Cubic Ca6HfSe2S6 from first principles

Ca6HfSe2S6 was derived from Ca6HfS8 (Fm-3m; itself a constructed crystal) by replacing 25% of the S by Se in an ordered pattern.

Method
VASP relaxed the cell in r2SCAN, with PBE PAW potentials (S, Ca_sv, Se, Hf_pv), a 450 eV cutoff, Gaussian smearing of 0.02 eV. That geometry also served for G0W0@r2SCAN (VASP). A copy was also relaxed with PBEsol (VASP).

Computing times, on virtual CPUs of a shared Intel Xeon server
Method | k-points | One run
r2SCAN (VASP) | 4×4×4 | 3 min on 2 CPUs
PBEsol (VASP) | 4×4×4 | 2.8 min on 1 CPU
LAK (VASP) | 4×4×4 | 17 min on 1 CPU
r2SCAN0 (VASP) | 2×2×2 | 6.3 min on 4 CPUs
HSE06 (VASP) | 2×2×2 | 5 min on 16 CPUs
G0W0@r2SCAN (VASP) | 2×2×2 | 26 min on 16 CPUs
evGW0@r2SCAN (VASP) | 2×2×2 | 9.1 min on 16 CPUs
One run is the wall time to compute the 15-atom cell from scratch, at fixed geometry with those k-points, plus any analysis of its bands, orbitals and charges, which differs between methods. Semilocal runs correct the energies, forces and stresses of HSE06 (VASP) for a coarse k-mesh, and a single run's time leaves them out.

The G0W0@r2SCAN gap is rough, as its basis and k-mesh aren't fully converged. The formation energy's elemental references include the S8 molecule.

Structure
The crystal is cubic (Fm-3m). Its primitive cell in extended XYZ format, in Å:
15
Lattice="6.6157 2.339 4.0512 6.6157 -4.678 0 6.6157 2.339 -4.0512" pbc="T T T"
Se 4.962 0 0
Se 14.885 0 0
S 8.108 1.284 2.223
S 11.739 -1.284 -2.223
S 8.108 -2.567 0
S 11.739 2.567 0
S 8.108 1.284 -2.223
S 11.739 -1.284 2.223
Ca 3.308 1.169 2.026
Ca 6.616 2.339 0
Ca 6.616 -1.169 -2.026
Ca 3.308 -2.339 0
Ca 6.616 -1.169 2.026
Ca 3.308 1.169 -2.026
Hf 0 0 0

Properties
Method | Band gap (eV) | Formation energy (eV/atom) | Volume per atom (Å³) | Bulk modulus (GPa)
r2SCAN | 2.67 | −2.284 | 25.08 | 53
G0W0@r2SCAN | 4.10 | n/a | n/a | n/a
PBEsol | 2.08 | −2.026 | 24.26 | 52

In r2SCAN the gap is direct; the valence edge is mainly S p; the conduction edge is mainly Hf d and Ca d. The self-consistent evGW0@r2SCAN in the program VASP gives a band gap of 4.12 eV.

Stability
At 0 K, PBEsol finds no imaginary vibration at the zone centre. Its r2SCAN energy of mixing from Ca6HfS8 and Ca6HfSe8 in the Fm-3m structure is +13 meV/atom.